Relaxed structures from a DFT study of an adlayer of iPr-dad on Co/Si-terminated CoSi(100)

They can include metastable forms and reference structures, such as a clean host or a free molecule. Learned potentials proposed many of the starting structures, and made any amorphous part.

A slab (C8Co64H16N2Si64), relaxed in rev-vdW-DF2 with the first 64 atoms held:
154
Lattice="12.4992 0 0 0 12.4992 0 0 0 30" pbc="T T F"
Co 0 2.219 6
Co 6.25 2.219 6
Co 3.125 5.344 6
Co 9.374 5.344 6
Co 0 8.469 6
Co 6.25 8.469 6
Co 3.125 11.594 6
Co 9.374 11.594 6
Si 0.983 0 6.055
Si 7.232 0 6.055
Si 4.107 3.125 6.055
Si 10.357 3.125 6.055
Si 0.983 6.25 6.055
Si 7.232 6.25 6.055
Si 4.107 9.374 6.055
Si 10.357 9.374 6.055
Si 4.687 0.58 6.874
Si 10.937 0.58 6.874
Co 2.468 1.562 6.929
Co 8.718 1.562 6.929
Si 1.562 3.704 6.874
Si 7.812 3.704 6.874
Co 5.593 4.687 6.929
Co 11.842 4.687 6.929
Si 4.687 6.829 6.874
Si 10.937 6.829 6.874
Co 2.468 7.812 6.929
Co 8.718 7.812 6.929
Si 1.562 9.954 6.874
Si 7.812 9.954 6.874
Co 5.593 10.937 6.929
Co 11.842 10.937 6.929
Co 4.687 2.468 8.21
Co 10.937 2.468 8.21
Co 1.562 5.593 8.21
Co 7.812 5.593 8.21
Co 4.687 8.718 8.21
Co 10.937 8.718 8.21
Co 1.562 11.842 8.21
Co 7.812 11.842 8.21
Si 0.58 1.562 8.264
Si 6.829 1.562 8.264
Si 3.704 4.687 8.264
Si 9.954 4.687 8.264
Si 0.58 7.812 8.264
Si 6.829 7.812 8.264
Si 3.704 10.937 8.264
Si 9.954 10.937 8.264
Co 5.344 0 9.139
Co 11.594 0 9.139
Si 3.125 0.983 9.084
Si 9.374 0.983 9.084
Co 2.219 3.125 9.139
Co 8.469 3.125 9.139
Si 0 4.107 9.084
Si 6.25 4.107 9.084
Co 5.344 6.25 9.139
Co 11.594 6.25 9.139
Si 3.125 7.232 9.084
Si 9.374 7.232 9.084
Co 2.219 9.374 9.139
Co 8.469 9.374 9.139
Si 0 10.357 9.084
Si 6.25 10.357 9.084
Co 0.02 2.21 10.417
Co 6.26 2.217 10.425
Co 3.135 5.341 10.426
Co 9.386 5.34 10.426
Co 0.012 8.481 10.431
Co 6.262 8.464 10.429
Co 3.141 11.585 10.42
Co 9.397 11.593 10.423
Si 4.106 3.13 10.49
Si 10.357 3.128 10.472
Si 0.98 6.25 10.496
Si 7.233 6.245 10.494
Si 4.109 9.373 10.496
Si 10.362 9.379 10.502
Si 0.989 12.495 10.484
Si 7.242 12.492 10.482
Si 4.686 0.57 11.295
Si 10.962 0.57 11.297
Co 2.486 1.533 11.302
Co 8.728 1.544 11.338
Si 1.566 3.696 11.296
Si 7.827 3.694 11.321
Co 5.609 4.664 11.317
Co 11.852 4.665 11.302
Si 4.691 6.818 11.306
Si 10.943 6.822 11.306
Co 2.481 7.781 11.313
Co 8.735 7.784 11.315
Si 1.572 9.944 11.306
Si 7.824 9.942 11.303
Co 5.619 10.914 11.309
Co 11.844 10.956 11.364
Co 4.72 2.498 12.609
Co 10.94 2.461 12.553
Co 1.601 5.604 12.616
Co 7.854 5.601 12.615
Co 4.733 8.74 12.613
Co 10.98 8.734 12.627
Co 1.615 11.86 12.598
Co 7.878 11.862 12.601
Si 6.825 1.569 12.732
Si 0.581 1.54 12.795
Si 9.97 4.646 12.832
Si 6.859 7.793 12.838
Si 3.741 10.926 12.847
Si 3.724 4.667 12.856
Si 0.609 7.785 12.862
Si 10.001 10.906 12.856
Co 2.189 3.06 13.401
Co 5.333 6.204 13.418
Co 11.573 6.184 13.409
Co 2.218 9.324 13.406
Co 8.459 9.323 13.415
Co 5.347 12.46 13.4
Si 3.22 0.941 13.463
Si 9.457 0.87 13.481
Co 8.442 3.071 13.539
Si 0.07 4.041 13.453
Si 6.33 4.082 13.495
Si 3.218 7.195 13.477
Si 9.464 7.185 13.471
Si 0.1 10.308 13.484
Si 6.348 10.33 13.466
Co 11.592 12.466 13.615
N 8.901 1.615 15.048
H 7.001 0.753 15.158
N 11.844 0.636 15.371
H 1.112 12.046 15.429
C 9.938 2.176 15.818
C 7.773 1.069 15.888
C 11.219 1.676 15.97
H 8.637 11.571 15.951
C 0.469 0.048 16.166
H 1.626 1.901 16.233
H 6.918 3.039 16.247
H 9.655 3.007 16.468
H 11.825 10.738 16.564
C 8.245 12.331 16.645
H 11.784 2.2 16.748
C 7.158 2.12 16.803
C 1.348 1.067 16.897
C 12.411 11.487 17.117
H 2.275 0.561 17.207
H 6.222 1.724 17.222
H 7.402 11.888 17.195
H 9.036 0.089 17.366
H 7.819 2.375 17.645
H 0.733 10.971 17.637
H 0.88 1.474 17.806
H 11.757 11.95 17.873

A slab (C8Co64H16N2Si64), relaxed in rev-vdW-DF2 with the first 64 atoms held:
154
Lattice="12.4992 0 0 0 12.4992 0 0 0 30" pbc="T T F"
Co 0 2.219 6
Co 6.25 2.219 6
Co 3.125 5.344 6
Co 9.374 5.344 6
Co 0 8.469 6
Co 6.25 8.469 6
Co 3.125 11.594 6
Co 9.374 11.594 6
Si 0.983 0 6.055
Si 7.232 0 6.055
Si 4.107 3.125 6.055
Si 10.357 3.125 6.055
Si 0.983 6.25 6.055
Si 7.232 6.25 6.055
Si 4.107 9.374 6.055
Si 10.357 9.374 6.055
Si 4.687 0.58 6.874
Si 10.937 0.58 6.874
Co 2.468 1.562 6.929
Co 8.718 1.562 6.929
Si 1.562 3.704 6.874
Si 7.812 3.704 6.874
Co 5.593 4.687 6.929
Co 11.842 4.687 6.929
Si 4.687 6.829 6.874
Si 10.937 6.829 6.874
Co 2.468 7.812 6.929
Co 8.718 7.812 6.929
Si 1.562 9.954 6.874
Si 7.812 9.954 6.874
Co 5.593 10.937 6.929
Co 11.842 10.937 6.929
Co 4.687 2.468 8.21
Co 10.937 2.468 8.21
Co 1.562 5.593 8.21
Co 7.812 5.593 8.21
Co 4.687 8.718 8.21
Co 10.937 8.718 8.21
Co 1.562 11.842 8.21
Co 7.812 11.842 8.21
Si 0.58 1.562 8.264
Si 6.829 1.562 8.264
Si 3.704 4.687 8.264
Si 9.954 4.687 8.264
Si 0.58 7.812 8.264
Si 6.829 7.812 8.264
Si 3.704 10.937 8.264
Si 9.954 10.937 8.264
Co 5.344 0 9.139
Co 11.594 0 9.139
Si 3.125 0.983 9.084
Si 9.374 0.983 9.084
Co 2.219 3.125 9.139
Co 8.469 3.125 9.139
Si 0 4.107 9.084
Si 6.25 4.107 9.084
Co 5.344 6.25 9.139
Co 11.594 6.25 9.139
Si 3.125 7.232 9.084
Si 9.374 7.232 9.084
Co 2.219 9.374 9.139
Co 8.469 9.374 9.139
Si 0 10.357 9.084
Si 6.25 10.357 9.084
Co 0.013 2.219 10.415
Co 6.252 2.215 10.413
Co 9.381 5.326 10.429
Co 3.135 5.35 10.426
Co 0.011 8.46 10.425
Co 6.273 8.485 10.439
Co 3.133 11.582 10.418
Co 9.378 11.59 10.444
Si 0.985 0 10.485
Si 4.101 3.141 10.476
Si 10.354 3.118 10.49
Si 7.232 6.244 10.492
Si 0.981 6.252 10.495
Si 4.121 9.377 10.494
Si 10.357 9.364 10.498
Si 7.237 12.485 10.518
Si 4.674 0.586 11.289
Si 10.97 0.569 11.277
Co 2.475 1.549 11.294
Si 1.562 3.704 11.299
Si 7.818 3.686 11.32
Co 5.605 4.671 11.308
Co 11.854 4.657 11.313
Si 4.697 6.827 11.309
Si 10.938 6.808 11.301
Co 2.49 7.79 11.314
Co 8.738 7.773 11.303
Si 1.565 9.938 11.295
Si 7.843 9.958 11.31
Co 11.866 10.899 11.301
Co 8.743 1.52 11.371
Co 5.631 10.936 11.378
Co 4.692 2.516 12.585
Co 10.985 2.488 12.603
Co 1.605 5.62 12.613
Co 7.843 5.595 12.618
Co 4.74 8.745 12.62
Co 10.992 8.72 12.615
Co 1.61 11.87 12.599
Si 6.772 1.606 12.673
Si 3.703 10.932 12.739
Si 0.621 1.566 12.845
Si 9.947 4.622 12.831
Si 3.731 4.69 12.849
Si 10.022 10.915 12.849
Co 7.846 11.873 12.766
Si 0.614 7.787 12.859
Si 6.878 7.779 12.866
Co 2.206 3.098 13.41
Co 5.33 6.213 13.427
Co 11.569 6.179 13.404
Co 2.217 9.331 13.405
Co 8.493 9.311 13.388
Co 11.648 12.44 13.374
Co 5.306 0.002 13.471
Si 9.605 0.918 13.499
Si 3.188 0.982 13.461
Co 8.357 3.033 13.514
Si 0.094 4.07 13.471
Si 6.293 4.09 13.498
Si 3.218 7.208 13.479
Si 9.464 7.172 13.464
Si 6.36 10.208 13.518
Si 0.109 10.307 13.468
C 7.802 12.423 14.775
N 8.557 1.173 14.934
N 5.709 11.209 14.971
C 6.372 12.421 15.168
H 8.338 11.598 15.286
H 4.024 10.071 15.389
H 10.46 3.033 15.836
H 8.784 3.655 15.893
H 6.027 0.554 15.996
C 4.756 10.658 15.977
H 3.548 12.469 16.103
H 10.915 0.569 16.285
C 8.967 1.528 16.323
H 6.01 8.903 16.291
C 9.498 2.955 16.364
C 4.003 11.718 16.767
C 9.994 0.544 16.892
H 8.044 1.478 16.932
C 5.53 9.699 16.881
H 9.622 12.009 16.906
H 3.192 11.231 17.327
H 9.649 3.276 17.405
H 6.311 10.237 17.442
H 4.651 12.231 17.495
H 4.847 9.228 17.602
H 10.252 0.823 17.924

A slab (C8Co64H16N2Si64), relaxed in rev-vdW-DF2 with the first 64 atoms held:
154
Lattice="12.4992 0 0 0 12.4992 0 0 0 30" pbc="T T F"
Co 0 2.219 6
Co 6.25 2.219 6
Co 3.125 5.344 6
Co 9.374 5.344 6
Co 0 8.469 6
Co 6.25 8.469 6
Co 3.125 11.594 6
Co 9.374 11.594 6
Si 0.983 0 6.055
Si 7.232 0 6.055
Si 4.107 3.125 6.055
Si 10.357 3.125 6.055
Si 0.983 6.25 6.055
Si 7.232 6.25 6.055
Si 4.107 9.374 6.055
Si 10.357 9.374 6.055
Si 4.687 0.58 6.874
Si 10.937 0.58 6.874
Co 2.468 1.562 6.929
Co 8.718 1.562 6.929
Si 1.562 3.704 6.874
Si 7.812 3.704 6.874
Co 5.593 4.687 6.929
Co 11.842 4.687 6.929
Si 4.687 6.829 6.874
Si 10.937 6.829 6.874
Co 2.468 7.812 6.929
Co 8.718 7.812 6.929
Si 1.562 9.954 6.874
Si 7.812 9.954 6.874
Co 5.593 10.937 6.929
Co 11.842 10.937 6.929
Co 4.687 2.468 8.21
Co 10.937 2.468 8.21
Co 1.562 5.593 8.21
Co 7.812 5.593 8.21
Co 4.687 8.718 8.21
Co 10.937 8.718 8.21
Co 1.562 11.842 8.21
Co 7.812 11.842 8.21
Si 0.58 1.562 8.264
Si 6.829 1.562 8.264
Si 3.704 4.687 8.264
Si 9.954 4.687 8.264
Si 0.58 7.812 8.264
Si 6.829 7.812 8.264
Si 3.704 10.937 8.264
Si 9.954 10.937 8.264
Co 5.344 0 9.139
Co 11.594 0 9.139
Si 3.125 0.983 9.084
Si 9.374 0.983 9.084
Co 2.219 3.125 9.139
Co 8.469 3.125 9.139
Si 0 4.107 9.084
Si 6.25 4.107 9.084
Co 5.344 6.25 9.139
Co 11.594 6.25 9.139
Si 3.125 7.232 9.084
Si 9.374 7.232 9.084
Co 2.219 9.374 9.139
Co 8.469 9.374 9.139
Si 0 10.357 9.084
Si 6.25 10.357 9.084
Co 0.013 2.219 10.415
Co 6.252 2.215 10.413
Co 9.381 5.326 10.429
Co 3.135 5.35 10.426
Co 0.011 8.46 10.425
Co 6.273 8.485 10.439
Co 3.133 11.582 10.417
Co 9.378 11.59 10.444
Si 0.985 0 10.485
Si 4.101 3.141 10.476
Si 10.354 3.118 10.49
Si 7.232 6.244 10.492
Si 0.981 6.252 10.495
Si 4.121 9.377 10.494
Si 10.357 9.365 10.498
Si 7.237 12.485 10.518
Si 4.674 0.586 11.288
Si 10.97 0.569 11.277
Co 2.475 1.549 11.294
Si 1.562 3.704 11.299
Si 7.818 3.686 11.32
Co 5.605 4.671 11.308
Co 11.854 4.657 11.313
Si 4.697 6.827 11.309
Si 10.938 6.808 11.3
Co 2.49 7.79 11.314
Co 8.738 7.773 11.303
Si 1.565 9.938 11.295
Si 7.843 9.959 11.311
Co 11.866 10.899 11.301
Co 8.743 1.52 11.371
Co 5.631 10.936 11.378
Co 4.692 2.516 12.585
Co 10.985 2.488 12.603
Co 1.605 5.62 12.613
Co 7.843 5.595 12.618
Co 4.74 8.745 12.62
Co 10.991 8.72 12.615
Co 1.61 11.87 12.599
Si 6.772 1.607 12.672
Si 3.703 10.932 12.738
Si 0.621 1.566 12.845
Si 9.947 4.622 12.829
Si 3.731 4.69 12.849
Si 10.022 10.916 12.849
Co 7.846 11.874 12.767
Si 0.614 7.787 12.859
Si 6.878 7.779 12.866
Co 2.206 3.097 13.41
Co 5.33 6.213 13.427
Co 11.569 6.179 13.404
Co 2.217 9.332 13.405
Co 8.493 9.311 13.388
Co 11.648 12.44 13.374
Co 5.306 0.002 13.47
Si 9.606 0.918 13.5
Si 3.188 0.981 13.461
Co 8.357 3.032 13.514
Si 0.094 4.07 13.471
Si 6.293 4.09 13.498
Si 3.218 7.208 13.479
Si 9.464 7.172 13.464
Si 6.36 10.208 13.518
Si 0.109 10.307 13.468
C 7.8 12.425 14.775
N 8.553 1.177 14.932
N 5.708 11.209 14.971
C 6.37 12.422 15.168
H 8.337 11.602 15.286
H 4.012 10.085 15.383
H 10.48 3.014 15.833
H 8.815 3.666 15.863
H 6.024 0.555 15.995
C 4.751 10.661 15.974
H 3.564 12.484 16.115
H 10.885 0.544 16.313
C 8.955 1.541 16.321
H 5.985 8.888 16.274
C 9.511 2.959 16.351
C 4.009 11.723 16.773
C 9.959 0.547 16.913
H 8.025 1.516 16.921
C 5.515 9.686 16.87
H 9.568 12.02 16.943
H 3.193 11.241 17.329
H 9.655 3.29 17.39
H 6.304 10.212 17.433
H 4.663 12.222 17.505
H 4.828 9.219 17.59
H 10.216 0.84 17.942

A slab (C8Co64H16N2Si64), relaxed in rev-vdW-DF2 with the first 64 atoms held:
154
Lattice="12.4992 0 0 0 12.4992 0 0 0 30" pbc="T T F"
Co 0 2.219 6
Co 6.25 2.219 6
Co 3.125 5.344 6
Co 9.374 5.344 6
Co 0 8.469 6
Co 6.25 8.469 6
Co 3.125 11.594 6
Co 9.374 11.594 6
Si 0.983 0 6.055
Si 7.232 0 6.055
Si 4.107 3.125 6.055
Si 10.357 3.125 6.055
Si 0.983 6.25 6.055
Si 7.232 6.25 6.055
Si 4.107 9.374 6.055
Si 10.357 9.374 6.055
Si 4.687 0.58 6.874
Si 10.937 0.58 6.874
Co 2.468 1.562 6.929
Co 8.718 1.562 6.929
Si 1.562 3.704 6.874
Si 7.812 3.704 6.874
Co 5.593 4.687 6.929
Co 11.842 4.687 6.929
Si 4.687 6.829 6.874
Si 10.937 6.829 6.874
Co 2.468 7.812 6.929
Co 8.718 7.812 6.929
Si 1.562 9.954 6.874
Si 7.812 9.954 6.874
Co 5.593 10.937 6.929
Co 11.842 10.937 6.929
Co 4.687 2.468 8.21
Co 10.937 2.468 8.21
Co 1.562 5.593 8.21
Co 7.812 5.593 8.21
Co 4.687 8.718 8.21
Co 10.937 8.718 8.21
Co 1.562 11.842 8.21
Co 7.812 11.842 8.21
Si 0.58 1.562 8.264
Si 6.829 1.562 8.264
Si 3.704 4.687 8.264
Si 9.954 4.687 8.264
Si 0.58 7.812 8.264
Si 6.829 7.812 8.264
Si 3.704 10.937 8.264
Si 9.954 10.937 8.264
Co 5.344 0 9.139
Co 11.594 0 9.139
Si 3.125 0.983 9.084
Si 9.374 0.983 9.084
Co 2.219 3.125 9.139
Co 8.469 3.125 9.139
Si 0 4.107 9.084
Si 6.25 4.107 9.084
Co 5.344 6.25 9.139
Co 11.594 6.25 9.139
Si 3.125 7.232 9.084
Si 9.374 7.232 9.084
Co 2.219 9.374 9.139
Co 8.469 9.374 9.139
Si 0 10.357 9.084
Si 6.25 10.357 9.084
Co 0.013 2.219 10.415
Co 6.251 2.215 10.413
Co 9.381 5.326 10.429
Co 3.135 5.35 10.426
Co 0.011 8.46 10.425
Co 6.273 8.485 10.44
Co 3.133 11.582 10.417
Co 9.378 11.59 10.445
Si 0.985 0 10.485
Si 4.101 3.142 10.476
Si 10.354 3.118 10.49
Si 7.232 6.244 10.492
Si 0.981 6.252 10.495
Si 4.121 9.377 10.494
Si 10.357 9.365 10.498
Si 7.237 12.485 10.518
Si 4.674 0.586 11.288
Si 10.97 0.569 11.277
Co 2.474 1.549 11.294
Si 1.562 3.704 11.299
Si 7.817 3.686 11.32
Co 5.604 4.671 11.308
Co 11.854 4.657 11.313
Si 4.697 6.827 11.309
Si 10.938 6.809 11.3
Co 2.49 7.79 11.314
Co 8.737 7.773 11.303
Si 1.565 9.938 11.295
Si 7.843 9.959 11.311
Co 11.866 10.899 11.301
Co 8.743 1.521 11.371
Co 5.631 10.936 11.379
Co 4.691 2.517 12.585
Co 10.985 2.488 12.603
Co 1.605 5.62 12.613
Co 7.843 5.595 12.618
Co 4.741 8.746 12.621
Co 10.991 8.72 12.615
Co 1.609 11.87 12.598
Si 6.771 1.606 12.671
Si 3.703 10.932 12.739
Si 0.621 1.566 12.844
Si 9.947 4.622 12.828
Si 3.731 4.69 12.849
Co 7.847 11.876 12.768
Si 0.614 7.787 12.859
Si 6.878 7.779 12.866
Si 10.022 10.916 12.85
Co 2.206 3.098 13.41
Co 5.33 6.213 13.427
Co 11.569 6.179 13.403
Co 2.217 9.332 13.405
Co 8.493 9.312 13.388
Co 11.648 12.441 13.375
Co 5.305 0.002 13.47
Si 9.606 0.919 13.501
Si 3.188 0.982 13.46
Co 8.355 3.032 13.515
Si 0.094 4.07 13.471
Si 6.291 4.09 13.497
Si 3.218 7.209 13.479
Si 9.464 7.172 13.464
Si 6.361 10.21 13.518
Si 0.108 10.307 13.469
C 7.798 12.432 14.775
N 8.549 1.186 14.929
N 5.709 11.211 14.971
C 6.368 12.425 15.168
H 8.338 11.611 15.288
H 4.032 10.063 15.39
H 10.465 3.037 15.834
H 8.796 3.682 15.844
H 6.02 0.556 15.995
C 4.758 10.658 15.977
H 3.533 12.458 16.091
H 10.875 0.572 16.328
C 8.941 1.56 16.318
C 9.491 2.981 16.343
H 6.024 8.913 16.303
C 3.994 11.715 16.76
C 9.946 0.575 16.922
H 8.008 1.535 16.912
C 5.536 9.708 16.888
H 9.558 12.046 16.957
H 3.187 11.225 17.323
H 9.623 3.32 17.381
H 6.31 10.255 17.449
H 4.636 12.238 17.486
H 4.854 9.235 17.609
H 10.195 0.876 17.951

A slab (C8Co64H16N2Si64), relaxed in rev-vdW-DF2 with the first 64 atoms held:
154
Lattice="12.4992 0 0 0 12.4992 0 0 0 30" pbc="T T F"
Co 0 2.219 6
Co 6.25 2.219 6
Co 3.125 5.344 6
Co 9.374 5.344 6
Co 0 8.469 6
Co 6.25 8.469 6
Co 3.125 11.594 6
Co 9.374 11.594 6
Si 0.983 0 6.055
Si 7.232 0 6.055
Si 4.107 3.125 6.055
Si 10.357 3.125 6.055
Si 0.983 6.25 6.055
Si 7.232 6.25 6.055
Si 4.107 9.374 6.055
Si 10.357 9.374 6.055
Si 4.687 0.58 6.874
Si 10.937 0.58 6.874
Co 2.468 1.562 6.929
Co 8.718 1.562 6.929
Si 1.562 3.704 6.874
Si 7.812 3.704 6.874
Co 5.593 4.687 6.929
Co 11.842 4.687 6.929
Si 4.687 6.829 6.874
Si 10.937 6.829 6.874
Co 2.468 7.812 6.929
Co 8.718 7.812 6.929
Si 1.562 9.954 6.874
Si 7.812 9.954 6.874
Co 5.593 10.937 6.929
Co 11.842 10.937 6.929
Co 4.687 2.468 8.21
Co 10.937 2.468 8.21
Co 1.562 5.593 8.21
Co 7.812 5.593 8.21
Co 4.687 8.718 8.21
Co 10.937 8.718 8.21
Co 1.562 11.842 8.21
Co 7.812 11.842 8.21
Si 0.58 1.562 8.264
Si 6.829 1.562 8.264
Si 3.704 4.687 8.264
Si 9.954 4.687 8.264
Si 0.58 7.812 8.264
Si 6.829 7.812 8.264
Si 3.704 10.937 8.264
Si 9.954 10.937 8.264
Co 5.344 0 9.139
Co 11.594 0 9.139
Si 3.125 0.983 9.084
Si 9.374 0.983 9.084
Co 2.219 3.125 9.139
Co 8.469 3.125 9.139
Si 0 4.107 9.084
Si 6.25 4.107 9.084
Co 5.344 6.25 9.139
Co 11.594 6.25 9.139
Si 3.125 7.232 9.084
Si 9.374 7.232 9.084
Co 2.219 9.374 9.139
Co 8.469 9.374 9.139
Si 0 10.357 9.084
Si 6.25 10.357 9.084
Co 0.007 2.203 10.428
Co 6.26 2.226 10.426
Co 3.136 5.336 10.425
Co 9.399 5.36 10.44
Co 0.002 8.465 10.445
Co 6.258 8.458 10.417
Co 3.137 11.595 10.416
Co 9.376 11.589 10.412
Si 7.226 0.017 10.476
Si 4.105 3.128 10.495
Si 10.358 3.118 10.494
Si 0.982 6.24 10.498
Si 7.246 6.252 10.495
Si 4.109 9.375 10.485
Si 10.361 9.359 10.519
Si 0.978 12.494 10.491
Si 4.686 0.58 11.299
Si 10.946 0.561 11.317
Co 2.476 1.534 11.316
Co 8.73 1.547 11.307
Si 1.563 3.683 11.302
Si 7.822 3.702 11.309
Co 11.862 4.647 11.305
Co 5.615 4.666 11.314
Si 4.69 6.814 11.295
Si 10.969 6.834 11.312
Co 2.491 7.774 11.3
Si 1.594 9.942 11.278
Si 7.798 9.961 11.289
Co 5.598 10.924 11.294
Co 8.757 7.812 11.38
Co 11.868 10.892 11.367
Co 4.73 2.496 12.611
Co 10.972 2.467 12.62
Co 1.618 5.596 12.614
Co 7.867 5.622 12.621
Co 4.734 8.746 12.598
Co 1.608 11.86 12.599
Co 7.815 11.891 12.585
Si 6.828 7.808 12.738
Si 9.896 10.979 12.67
Si 6.855 1.565 12.847
Co 10.974 8.754 12.771
Si 3.744 10.941 12.841
Si 0.576 1.492 12.86
Si 3.74 4.665 12.859
Si 10.003 4.653 12.867
Si 0.648 7.791 12.854
Co 2.198 3.057 13.405
Co 8.456 3.086 13.426
Co 5.343 6.208 13.405
Co 11.619 6.186 13.388
Co 2.273 9.314 13.376
Co 5.329 12.473 13.411
Si 3.218 0.946 13.471
Si 9.42 0.961 13.489
Si 0.092 4.047 13.463
Si 6.344 4.084 13.479
Si 9.489 7.087 13.519
Si 3.234 7.184 13.47
Co 8.428 9.378 13.471
Si 0.231 10.291 13.504
Si 6.31 10.357 13.461
Co 11.486 12.399 13.501
C 10.919 9.329 14.775
N 11.667 10.592 14.925
N 8.837 8.086 14.97
C 9.487 9.305 15.169
H 11.476 8.534 15.314
H 7.144 6.956 15.381
H 1.203 12.268 15.826
C 7.881 7.534 15.973
H 9.137 9.921 16.006
H 6.689 9.354 16.114
H 1.659 10.575 16.133
H 11.266 0.513 16.241
H 9.115 5.763 16.275
C 12.02 10.98 16.323
C 0.985 11.387 16.45
H 10.036 11.823 16.717
C 7.133 8.592 16.772
C 11.097 12.091 16.823
C 8.647 6.562 16.87
H 11.853 10.075 16.939
H 6.316 8.107 17.323
H 9.437 7.089 17.429
H 7.783 9.091 17.508
H 1.211 11.642 17.495
H 7.961 6.096 17.592
H 11.299 12.307 17.883

A slab (C16Co64H32N4Si64), relaxed in rev-vdW-DF2 with the first 64 atoms held:
180
Lattice="12.4992 0 0 0 12.4992 0 0 0 30" pbc="T T F"
Co 0 2.219 6
Co 6.25 2.219 6
Co 3.125 5.344 6
Co 9.374 5.344 6
Co 0 8.469 6
Co 6.25 8.469 6
Co 3.125 11.594 6
Co 9.374 11.594 6
Si 0.983 0 6.055
Si 7.232 0 6.055
Si 4.107 3.125 6.055
Si 10.357 3.125 6.055
Si 0.983 6.25 6.055
Si 7.232 6.25 6.055
Si 4.107 9.374 6.055
Si 10.357 9.374 6.055
Si 4.687 0.58 6.874
Si 10.937 0.58 6.874
Co 2.468 1.562 6.929
Co 8.718 1.562 6.929
Si 1.562 3.704 6.874
Si 7.812 3.704 6.874
Co 5.593 4.687 6.929
Co 11.842 4.687 6.929
Si 4.687 6.829 6.874
Si 10.937 6.829 6.874
Co 2.468 7.812 6.929
Co 8.718 7.812 6.929
Si 1.562 9.954 6.874
Si 7.812 9.954 6.874
Co 5.593 10.937 6.929
Co 11.842 10.937 6.929
Co 4.687 2.468 8.21
Co 10.937 2.468 8.21
Co 1.562 5.593 8.21
Co 7.812 5.593 8.21
Co 4.687 8.718 8.21
Co 10.937 8.718 8.21
Co 1.562 11.842 8.21
Co 7.812 11.842 8.21
Si 0.58 1.562 8.264
Si 6.829 1.562 8.264
Si 3.704 4.687 8.264
Si 9.954 4.687 8.264
Si 0.58 7.812 8.264
Si 6.829 7.812 8.264
Si 3.704 10.937 8.264
Si 9.954 10.937 8.264
Co 5.344 0 9.139
Co 11.594 0 9.139
Si 3.125 0.983 9.084
Si 9.374 0.983 9.084
Co 2.219 3.125 9.139
Co 8.469 3.125 9.139
Si 0 4.107 9.084
Si 6.25 4.107 9.084
Co 5.344 6.25 9.139
Co 11.594 6.25 9.139
Si 3.125 7.232 9.084
Si 9.374 7.232 9.084
Co 2.219 9.374 9.139
Co 8.469 9.374 9.139
Si 0 10.357 9.084
Si 6.25 10.357 9.084
Co 0.019 2.224 10.421
Co 6.26 2.216 10.427
Co 3.138 5.336 10.419
Co 9.397 5.343 10.421
Co 0.019 8.474 10.421
Co 6.26 8.465 10.427
Co 3.138 11.585 10.419
Co 9.397 11.593 10.421
Si 4.107 3.129 10.494
Si 10.361 3.134 10.482
Si 0.985 6.246 10.488
Si 7.241 6.238 10.483
Si 4.107 9.378 10.494
Si 10.361 9.383 10.482
Si 0.985 12.496 10.488
Si 7.241 12.488 10.483
Si 4.685 0.566 11.298
Si 10.961 0.569 11.303
Co 2.482 1.527 11.301
Co 8.727 1.539 11.343
Si 1.569 3.693 11.301
Si 7.833 3.687 11.32
Co 5.618 4.665 11.315
Si 4.685 6.815 11.298
Si 10.961 6.819 11.303
Co 2.482 7.776 11.301
Co 8.727 7.789 11.342
Si 1.569 9.943 11.301
Si 7.833 9.937 11.32
Co 5.618 10.915 11.315
Co 11.836 4.707 11.355
Co 11.836 10.957 11.355
Co 4.719 2.496 12.608
Co 10.935 2.455 12.567
Co 1.606 5.599 12.6
Co 7.874 5.595 12.599
Co 4.718 8.746 12.608
Co 10.935 8.705 12.567
Co 1.606 11.849 12.6
Co 7.874 11.845 12.599
Si 6.825 1.568 12.734
Si 6.825 7.817 12.734
Si 0.579 1.532 12.81
Si 0.579 7.781 12.81
Si 9.986 4.632 12.852
Si 3.732 4.671 12.868
Si 3.732 10.921 12.867
Si 9.986 10.882 12.852
Co 2.193 3.057 13.401
Co 5.343 6.213 13.408
Co 2.193 9.307 13.401
Co 5.343 12.463 13.408
Si 3.217 0.937 13.464
Si 9.451 0.86 13.485
Co 8.436 3.065 13.548
Si 0.07 4.028 13.469
Si 6.333 4.089 13.489
Si 9.451 7.109 13.485
Si 3.217 7.186 13.464
Co 8.436 9.314 13.548
Si 0.069 10.277 13.469
Si 6.333 10.338 13.489
Co 11.582 6.198 13.616
Co 11.582 12.447 13.616
H 6.989 0.725 15.143
N 8.889 1.593 15.061
H 6.989 6.974 15.143
N 8.888 7.843 15.061
N 11.839 0.603 15.38
H 1.115 5.777 15.418
N 11.838 6.853 15.38
H 1.115 12.025 15.418
C 7.752 1.043 15.883
C 9.922 2.124 15.855
H 8.615 5.299 15.946
C 7.751 7.292 15.883
C 9.921 8.374 15.854
H 8.615 11.548 15.945
C 11.201 1.62 16.004
C 11.2 7.87 16.004
C 0.479 0.027 16.162
H 1.617 1.892 16.203
H 6.869 3.001 16.225
C 0.479 6.278 16.161
H 1.616 8.143 16.202
H 6.867 9.249 16.224
H 9.638 2.939 16.526
H 9.636 9.189 16.526
H 11.844 4.477 16.575
C 8.214 6.052 16.642
H 11.842 10.726 16.574
C 8.214 12.302 16.642
C 7.117 2.089 16.791
H 11.758 2.122 16.802
C 7.116 8.339 16.79
H 11.757 8.373 16.802
C 1.362 1.056 16.875
C 1.362 7.308 16.875
C 12.443 5.218 17.125
C 12.442 11.466 17.125
H 2.301 0.562 17.167
H 6.183 1.682 17.206
H 7.362 5.604 17.177
H 2.301 6.814 17.167
H 6.183 7.931 17.205
H 7.362 11.854 17.177
H 8.995 0.057 17.376
H 8.995 6.306 17.376
H 7.77 2.359 17.636
H 0.776 4.697 17.625
H 7.769 8.609 17.634
H 0.774 10.945 17.625
H 0.906 1.46 17.793
H 0.906 7.712 17.792
H 11.805 5.679 17.896
H 11.804 11.928 17.896
